Relaxed crystal structures

TiGe3O8 (C2), relaxed in HSE06:
{"group": "C2", "cell": {"a": 7.507, "b": 7.506, "c": 7.413, "beta": 90.78}, "sites": [["Ti", "2a", 0, 0.32, 0], ["Ge", "2b", 0, 0.7041, 0.5], ["Ge", "4c", 0.6915, 0.5098, 0.2606], ["O", "4c", 0.0605, 0.1883, 0.193], ["O", "4c", 0.9486, 0.8322, 0.6877], ["O", "4c", 0.82, 0.5652, 0.4498], ["O", "4c", 0.1815, 0.4558, 0.9251]]}

TiGe3O8 (P3121), relaxed in HSE06:
{"group": "P3_121", "cell": {"a": 10.451, "c": 5.79}, "sites": [["Ti", "3a", 0.2318, 0, "1/3"], ["Ge", "3a", 0.7239, 0, "1/3"], ["Ge", "6c", 0.2338, 0.5034, 0.3215], ["O", "6c", 0.2089, 0.1485, 0.2245], ["O", "6c", 0.6971, 0.1431, 0.239], ["O", "6c", 0.2046, 0.6429, 0.2197], ["O", "6c", 0.7062, 0.6376, 0.2349]]}

AlTiGeO4(AsO4) (P31), relaxed in HSE06:
{"group": "P3_1", "cell": {"a": 10.421, "c": 5.78}, "sites": [["Al", "3a", 0.2307, 0.0076, 0.3333], ["As", "3a", 0.7422, -0.0004, 0.3163], ["Ti", "3a", 0.2181, 0.4905, 0.3203], ["Ge", "3a", 0.7328, 0.5036, 0.3373], ["O", "3a", 0.1992, 0.1443, 0.2097], ["O", "3a", 0.705, 0.1338, 0.2328], ["O", "3a", 0.199, 0.6408, 0.2058], ["O", "3a", 0.718, 0.6474, 0.2303], ["O", "3a", 0.0558, 0.8622, 0.4304], ["O", "3a", 0.5781, 0.861, 0.4049], ["O", "3a", 0.5685, 0.3668, 0.4586], ["O", "3a", 0.0559, 0.351, 0.4423]]}

TiGeBAsO8 (P31), relaxed in HSE06:
{"group": "P3_1", "cell": {"a": 9.913, "c": 5.502}, "sites": [["B", "3a", 0.2213, 0.0108, 0.3333], ["As", "3a", 0.7548, -0.0025, 0.3174], ["Ti", "3a", 0.2111, 0.4805, 0.3564], ["Ge", "3a", 0.74, 0.5142, 0.2973], ["O", "3a", 0.1916, 0.1346, 0.2358], ["O", "3a", 0.7099, 0.1331, 0.2194], ["O", "3a", 0.1863, 0.6384, 0.247], ["O", "3a", 0.7354, 0.6766, 0.2067], ["O", "3a", 0.0611, 0.8826, 0.4181], ["O", "3a", 0.5811, 0.8561, 0.416], ["O", "3a", 0.5606, 0.371, 0.4097], ["O", "3a", 0.0426, 0.3224, 0.4736]]}

GeO2 (P3121), relaxed in HSE06:
{"group": "P3_121", "cell": {"a": 5.067, "c": 5.699}, "sites": [["Ge", "3a", 0.4561, 0, "1/3"], ["O", "6c", 0.4013, 0.2952, 0.238]]}

BeTi(AsO4)2 (I-4), relaxed in HSE06:
{"group": "I-4", "cell": {"a": 7.177, "c": 15.175}, "sites": [["Be", "2a", 0, 0, 0], ["Be", "2c", 0, 0.5, 0.25], ["Ti", "2b", 0, 0, 0.5], ["Ti", "2d", 0, 0.5, 0.75], ["As", "8g", 0.2111, 0.2498, 0.1248], ["O", "8g", 0.1731, 0.0725, 0.0591], ["O", "8g", 0.0401, 0.3173, 0.1889], ["O", "8g", 0.3024, 0.4338, 0.0662], ["O", "8g", 0.4027, 0.1864, 0.1859]]}

Cs2BeAlTiO4(AsO4) (Pc), relaxed in HSE06:
{"group": "Pc", "cell": {"a": 5.429, "b": 9.485, "c": 9.378, "beta": 90.14}, "sites": [["Cs", "2a", 0.25, 0.5583, 0.5], ["Cs", "2a", 0.7559, 0.9581, 0.4839], ["Be", "2a", 0.2597, 0.1532, 0.2899], ["As", "2a", 0.2643, 0.8418, 0.1699], ["Ti", "2a", 0.764, 0.3179, 0.2969], ["Al", "2a", 0.7655, 0.6628, 0.1687], ["O", "2a", 0.3424, -0.0112, 0.2554], ["O", "2a", 0.4692, 0.2578, 0.2416], ["O", "2a", 0.9928, 0.1945, 0.2413], ["O", "2a", 0.8293, 0.4959, 0.2296], ["O", "2a", 0.4702, 0.7181, 0.2293], ["O", "2a", 0.9886, 0.7847, 0.2357], ["O", "2a", 0.2615, 0.1417, 0.4947], ["O", "2a", 0.7703, 0.3332, 0.4871]]}

Cs2BeAlTiO4(AsO4) (Pc), relaxed in HSE06:
{"group": "Pc", "cell": {"a": 5.488, "b": 9.425, "c": 9.264, "beta": 89.39}, "sites": [["Cs", "2a", 0.25, 0.556, 0.49], ["Cs", "2a", 0.7389, 0.9508, 0.4776], ["Be", "2a", 0.2695, 0.1604, 0.309], ["Ti", "2a", 0.255, 0.8409, 0.168], ["As", "2a", 0.7642, 0.3282, 0.3015], ["Al", "2a", 0.7489, 0.658, 0.1702], ["O", "2a", 0.3247, 0.0116, 0.2366], ["O", "2a", 0.4878, 0.2814, 0.2445], ["O", "2a", 0.9837, 0.2156, 0.2505], ["O", "2a", 0.8398, 0.4868, 0.2273], ["O", "2a", 0.4641, 0.7028, 0.2344], ["O", "2a", 0.9553, 0.7817, 0.2301], ["O", "2a", 0.2722, 0.1598, 0.4786], ["O", "2a", 0.7608, 0.362, 0.4803]]}

Cs2BeAlTiO4(AsO4) (Pc), relaxed in r2SCAN:
{"group": "Pn", "cell": {"a": 5.434, "b": 9.173, "c": 9.406, "beta": 89.98}, "sites": [["Cs", "2a", 0.25, 0.2434, 0.795], ["Cs", "2a", 0.2482, 0.764, 0.7073], ["Be", "2a", 0.2585, 0.0673, 0.414], ["As", "2a", 0.2591, 0.9408, 0.0827], ["Ti", "2a", 0.2566, 0.4306, 0.4152], ["Al", "2a", 0.2554, 0.5646, 0.0869], ["O", "2a", 0.2956, -0.0004, 0.2497], ["O", "2a", 0.4927, 0.9983, 0.5125], ["O", "2a", 0.9961, -0.0004, 0.4821], ["O", "2a", 0.2618, 0.2381, 0.4079], ["O", "2a", 0.2584, 0.7573, 0.0912], ["O", "2a", 0.3696, 0.5063, 0.2493], ["O", "2a", 0.4555, 0.4941, 0.5585], ["O", "2a", 0.946, 0.4947, 0.4498]]}

Cs2BeAlTiO4(AsO4) (P21), relaxed in r2SCAN:
{"group": "P2_1", "cell": {"a": 9.293, "b": 5.46, "c": 9.211, "beta": 89.01}, "sites": [["Cs", "2a", 0.5097, 0.28, 0.7964], ["Cs", "2a", -0.0011, 0.25, 0.6772], ["Be", "2a", 0.3242, 0.2848, 0.425], ["As", "2a", 0.3298, 0.7836, 0.5755], ["Ti", "2a", 0.1825, 0.2439, 0.1051], ["Al", "2a", 0.1848, 0.7404, 0.9019], ["O", "2a", 0.2865, 0.319, 0.2587], ["O", "2a", 0.2521, 0.5176, 0.5257], ["O", "2a", 0.2518, 1.0192, 0.4875], ["O", "2a", 0.3031, 0.8283, 0.757], ["O", "2a", 0.2258, 0.441, 0.951], ["O", "2a", 0.2222, 0.932, 0.0481], ["O", "2a", 0.4942, 0.2751, 0.4569], ["O", "2a", 0.9922, 0.2681, 0.1558]]}

Cs4BeAl3Ti3O12(AsO4) (P1), relaxed in r2SCAN:
{"group": "P1", "cell": {"a": 9.112, "b": 5.616, "c": 9.6, "alpha": 90, "beta": 89.64, "gamma": 90.07}, "sites": [["Cs", "1a", 0.51, 0.28, 0.796], ["Cs", "1a", 0.5012, 0.7713, 0.209], ["Cs", "1a", 0.0151, 0.2577, 0.6959], ["Cs", "1a", 0.0133, 0.7557, 0.3068], ["Be", "1a", 0.3342, 0.28, 0.4289], ["As", "1a", 0.3307, 0.7807, 0.5751], ["Ti", "1a", 0.2092, 0.2714, 0.1029], ["Ti", "1a", 0.6941, 0.2859, 0.4237], ["Ti", "1a", 0.8289, 0.7608, 0.9111], ["Al", "1a", 0.2112, 0.7684, 0.9093], ["Al", "1a", 0.7027, 0.7864, 0.5825], ["Al", "1a", 0.8243, 0.2627, 0.092], ["O", "1a", 0.2885, 0.3075, 0.2702], ["O", "1a", 0.2564, 0.5213, 0.5228], ["O", "1a", 0.2559, 0.0172, 0.4943], ["O", "1a", 0.3073, 0.8167, 0.7494], ["O", "1a", 0.2708, 0.5026, 0.9817], ["O", "1a", 0.2663, 0.993, 0.0221], ["O", "1a", 0.5043, 0.2735, 0.4554], ["O", "1a", 1.0126, 0.2821, 0.1224], ["O", "1a", 0.7291, 0.8509, 0.7578], ["O", "1a", 0.7795, 0.0068, 0.477], ["O", "1a", 0.7784, 0.5146, 0.5341], ["O", "1a", 0.7297, 0.3509, 0.2416], ["O", "1a", 0.7805, 0.9662, 0.0491], ["O", "1a", 0.777, 0.459, 0.9562], ["O", "1a", 0.5128, 0.7729, 0.549], ["O", "1a", 0.0237, 0.7732, 0.8725]]}

Cs4BeGa3Ti3O12(AsO4) (P1), relaxed in r2SCAN:
{"group": "P1", "cell": {"a": 9.306, "b": 5.656, "c": 9.482, "alpha": 90.13, "beta": 89.54, "gamma": 89.95}, "sites": [["Cs", "1a", 0.51, 0.28, 0.796], ["Cs", "1a", 0.5004, 0.7646, 0.2002], ["Cs", "1a", 0.0126, 0.2455, 0.6835], ["Cs", "1a", 0.0147, 0.7469, 0.3137], ["Be", "1a", 0.3346, 0.2707, 0.4322], ["As", "1a", 0.3312, 0.7724, 0.5733], ["Ti", "1a", 0.2022, 0.2506, 0.1104], ["Ti", "1a", 0.6838, 0.2745, 0.4199], ["Ti", "1a", 0.8319, 0.7373, 0.9037], ["Ga", "1a", 0.2018, 0.7443, 0.9046], ["Ga", "1a", 0.6969, 0.7771, 0.5796], ["Ga", "1a", 0.8267, 0.2397, 0.0931], ["O", "1a", 0.2952, 0.3022, 0.2702], ["O", "1a", 0.2551, 0.5131, 0.5269], ["O", "1a", 0.2544, 0.0083, 0.4948], ["O", "1a", 0.3246, 0.8136, 0.7518], ["O", "1a", 0.2556, 0.4571, 0.9705], ["O", "1a", 0.2438, 0.9558, 0.0426], ["O", "1a", 0.5005, 0.2585, 0.4652], ["O", "1a", 0.0124, 0.2788, 0.1488], ["O", "1a", 0.7132, 0.841, 0.7664], ["O", "1a", 0.7771, 0.0032, 0.4686], ["O", "1a", 0.7764, 0.4978, 0.5275], ["O", "1a", 0.7032, 0.3326, 0.2321], ["O", "1a", 0.7996, 0.9231, 0.0557], ["O", "1a", 0.7914, 0.4295, 0.9397], ["O", "1a", 0.5059, 0.7577, 0.5277], ["O", "1a", 0.0172, 0.7603, 0.8418]]}

Cs4BeGa3Ti3O12(AsO4) (P1), relaxed in HSE06:
{"group": "P1", "cell": {"a": 9.281, "b": 5.691, "c": 9.578, "alpha": 90.06, "beta": 89.47, "gamma": 89.96}, "sites": [["Cs", "1a", 0.51, 0.28, 0.796], ["Cs", "1a", 0.5013, 0.7669, 0.1946], ["Cs", "1a", 0.0123, 0.2574, 0.6772], ["Cs", "1a", 0.0148, 0.7585, 0.3097], ["Be", "1a", 0.3363, 0.278, 0.4282], ["As", "1a", 0.3327, 0.7797, 0.5687], ["Ti", "1a", 0.2067, 0.2651, 0.107], ["Ti", "1a", 0.6857, 0.2835, 0.4164], ["Ti", "1a", 0.8336, 0.7503, 0.8997], ["Ga", "1a", 0.2067, 0.7593, 0.9022], ["Ga", "1a", 0.699, 0.7855, 0.5744], ["Ga", "1a", 0.8283, 0.2531, 0.0887], ["O", "1a", 0.2945, 0.3013, 0.2683], ["O", "1a", 0.2564, 0.5252, 0.5188], ["O", "1a", 0.2558, 0.0176, 0.4957], ["O", "1a", 0.3266, 0.8102, 0.7454], ["O", "1a", 0.2645, 0.4839, 0.9789], ["O", "1a", 0.2529, 0.9834, 0.0292], ["O", "1a", 0.5026, 0.2702, 0.4602], ["O", "1a", 0.0161, 0.2885, 0.1396], ["O", "1a", 0.7194, 0.8453, 0.7592], ["O", "1a", 0.7786, 0.0159, 0.4675], ["O", "1a", 0.7779, 0.5089, 0.5193], ["O", "1a", 0.7084, 0.3376, 0.2314], ["O", "1a", 0.7982, 0.9415, 0.0454], ["O", "1a", 0.7898, 0.449, 0.9407], ["O", "1a", 0.5074, 0.7697, 0.5229], ["O", "1a", 0.0204, 0.769, 0.8438]]}

CsGaTiO4 (Pna21), relaxed in HSE06:
{"group": "Pna2_1", "cell": {"a": 9.3, "b": 9.999, "c": 5.771}, "sites": [["Cs", "4a", 0.0024, 0.201, 0], ["Ga", "4a", 0.1923, 0.4158, 0.4732], ["Ti", "4a", 0.1946, 0.581, 0.9728], ["O", "4a", 0.0042, 0.5802, 0.975], ["O", "4a", 0.2359, 0.0312, 0.7535], ["O", "4a", 0.2376, 0.9636, 0.2579], ["O", "4a", 0.2441, 0.2456, 0.3935]]}

Cs4BeGa3Ti3O12(AsO4) (P21), relaxed in HSE06:
{"group": "P2_1", "cell": {"a": 13.327, "b": 5.658, "c": 13.415, "beta": 91.56}, "sites": [["Cs", "2a", 0.8632, 0.2757, 0.1503], ["Cs", "2a", 0.6659, 0.2586, 0.8453], ["Cs", "2a", 0.3448, 0.28, 0.6519], ["Cs", "2a", 0.1512, 0.257, 0.3392], ["Be", "2a", 0.9474, 0.2971, 0.8762], ["As", "2a", 0.8781, 0.7962, 0.9528], ["Ti", "2a", 0.0376, 0.2654, 0.6502], ["Ti", "2a", 0.368, 0.7815, 0.4451], ["Ti", "2a", 0.5475, 0.2531, 0.1394], ["Ga", "2a", 0.6432, 0.7504, 0.0409], ["Ga", "2a", 0.446, 0.2811, 0.3681], ["Ga", "2a", 0.1376, 0.7649, 0.5534], ["O", "2a", 0.0006, 0.3275, 0.7737], ["O", "2a", 0.8656, 0.5388, 0.8901], ["O", "2a", 0.8803, 0.0312, 0.875], ["O", "2a", 0.7775, 0.8347, 0.0274], ["O", "2a", 0.6389, 0.4457, 0.0844], ["O", "2a", 0.0896, 0.9699, 0.6464], ["O", "2a", 0.0193, 0.2917, 0.9746], ["O", "2a", 0.9295, 0.2825, 0.5669], ["O", "2a", 0.5328, 0.336, 0.2671], ["O", "2a", 0.3495, 0.5109, 0.3753], ["O", "2a", 0.3758, 0.0068, 0.349], ["O", "2a", 0.2681, 0.8421, 0.5285], ["O", "2a", 0.1334, 0.4718, 0.6108], ["O", "2a", 0.5944, 0.9534, 0.1335], ["O", "2a", 0.5169, 0.2581, 0.4858], ["O", "2a", 0.4259, 0.2791, 0.0777]]}

Cs4BeGa3Ti3O12(AsO4) (P1), relaxed in HSE06:
{"group": "P1", "cell": {"a": 9.483, "b": 5.59, "c": 9.689, "alpha": 89.67, "beta": 89.55, "gamma": 89.98}, "sites": [["Cs", "1a", 0.51, 0.28, 0.796], ["Cs", "1a", 0.4992, 0.7917, 0.2287], ["Cs", "1a", 0.0454, 0.2667, 0.697], ["Cs", "1a", 0.0362, 0.7642, 0.3126], ["Be", "1a", 0.3128, 0.3055, 0.4217], ["Ti", "1a", 0.3293, 0.804, 0.578], ["Ti", "1a", 0.2084, 0.2684, 0.109], ["As", "1a", 0.6973, 0.3059, 0.4236], ["Ti", "1a", 0.8296, 0.7751, 0.9219], ["Ga", "1a", 0.2069, 0.7697, 0.9227], ["Ga", "1a", 0.7053, 0.8055, 0.5833], ["Ga", "1a", 0.833, 0.2686, 0.1015], ["O", "1a", 0.2981, 0.3505, 0.2602], ["O", "1a", 0.2637, 0.5259, 0.5142], ["O", "1a", 0.2669, 0.0477, 0.4749], ["O", "1a", 0.2766, 0.8623, 0.7559], ["O", "1a", 0.2576, 0.4633, 0.9653], ["O", "1a", 0.2618, 0.9678, 0.0618], ["O", "1a", 0.5266, 0.2967, 0.4502], ["O", "1a", 0.0194, 0.2817, 0.1423], ["O", "1a", 0.7606, 0.8708, 0.7562], ["O", "1a", 0.7793, 0.0414, 0.4628], ["O", "1a", 0.7819, 0.5142, 0.5231], ["O", "1a", 0.7374, 0.3818, 0.2592], ["O", "1a", 0.7698, 0.9711, 0.0592], ["O", "1a", 0.7767, 0.4735, 0.9648], ["O", "1a", 0.5185, 0.7947, 0.5747], ["O", "1a", 0.0148, 0.7912, 0.9073]]}
